Relaxed structures: HfP2O6F2

In HfP2O6F2, every P atom was replaced by N or As. Each began in the structure of HfP2O6F2, and the atoms and the lattice relaxed within its symmetry.

HfN2O6F2 (P-3m1), unstable to distortion according to a learned potential, relaxed in rVV10 (our DFT code) (doubtful: two programs disagree under rVV10):
{"group": "P-3m1", "cell": {"a": 5.122, "c": 5.729}, "sites": [["F", "2d", "1/3", "2/3", 0.5418], ["Hf", "1a", 0, 0, 0], ["N", "2d", "1/3", "2/3", 0.259], ["O", "6i", 0.1892, 0.3785, 0.2088]]}

HfN2O6F2 (P-3m1), unstable to distortion according to a learned potential, relaxed in r2SCAN+D3(BJ) (our DFT code) (doubtful: two programs disagree under rVV10):
{"group": "P-3m1", "cell": {"a": 5.051, "c": 5.824}, "sites": [["F", "2d", "1/3", "2/3", 0.5187], ["Hf", "1a", 0, 0, 0], ["N", "2d", "1/3", "2/3", 0.2563], ["O", "6i", 0.1891, 0.3783, 0.2041]]}

HfAs2O6F2 (P-3m1), relaxed in rVV10 (our DFT code) (doubtful: two programs disagree under rVV10):
{"group": "P-3m1", "cell": {"a": 5.737, "c": 5.772}, "sites": [["As", "2d", "1/3", "2/3", 0.279], ["F", "2d", "1/3", "2/3", 0.581], ["Hf", "1a", 0, 0, 0], ["O", "6i", 0.1691, 0.3382, 0.2103]]}

HfAs2O6F2 (P-3m1), relaxed in r2SCAN+D3(BJ) (our DFT code) (doubtful: two programs disagree under rVV10):
{"group": "P-3m1", "cell": {"a": 5.654, "c": 5.856}, "sites": [["As", "2d", "1/3", "2/3", 0.2729], ["F", "2d", "1/3", "2/3", 0.5633], ["Hf", "1a", 0, 0, 0], ["O", "6i", 0.1701, 0.3402, 0.2041]]}

HfAs2O6F2 (P-3m1), held on the lattice of HfP2O6F2, relaxed in HSE06+D3 (VASP) (doubtful: two programs disagree under rVV10):
{"group": "P-3m1", "cell": {"a": 5.403, "c": 6.041}, "sites": [["As", "2d", "1/3", "2/3", 0.2845], ["F", "2d", "1/3", "2/3", 0.5661], ["Hf", "1a", 0, 0, 0], ["O", "6i", 0.1654, 0.3307, 0.211]]}

HfAs2O6F2 (P-3m1), held on the lattice of HfP2O6F2, relaxed in rVV10 (our DFT code) (doubtful: two programs disagree under rVV10):
{"group": "P-3m1", "cell": {"a": 5.489, "c": 5.819}, "sites": [["As", "2d", "1/3", "2/3", 0.2976], ["F", "2d", "1/3", "2/3", 0.5963], ["Hf", "1a", 0, 0, 0], ["O", "6i", 0.1648, 0.3296, 0.224]]}

HfAs2O6F2 (P-3m1), held on the lattice of HfP2O6F2, relaxed in r2SCAN+D3(BJ) (our DFT code) (doubtful: two programs disagree under rVV10):
{"group": "P-3m1", "cell": {"a": 5.427, "c": 5.843}, "sites": [["As", "2d", "1/3", "2/3", 0.2927], ["F", "2d", "1/3", "2/3", 0.5831], ["Hf", "1a", 0, 0, 0], ["O", "6i", 0.166, 0.3319, 0.219]]}
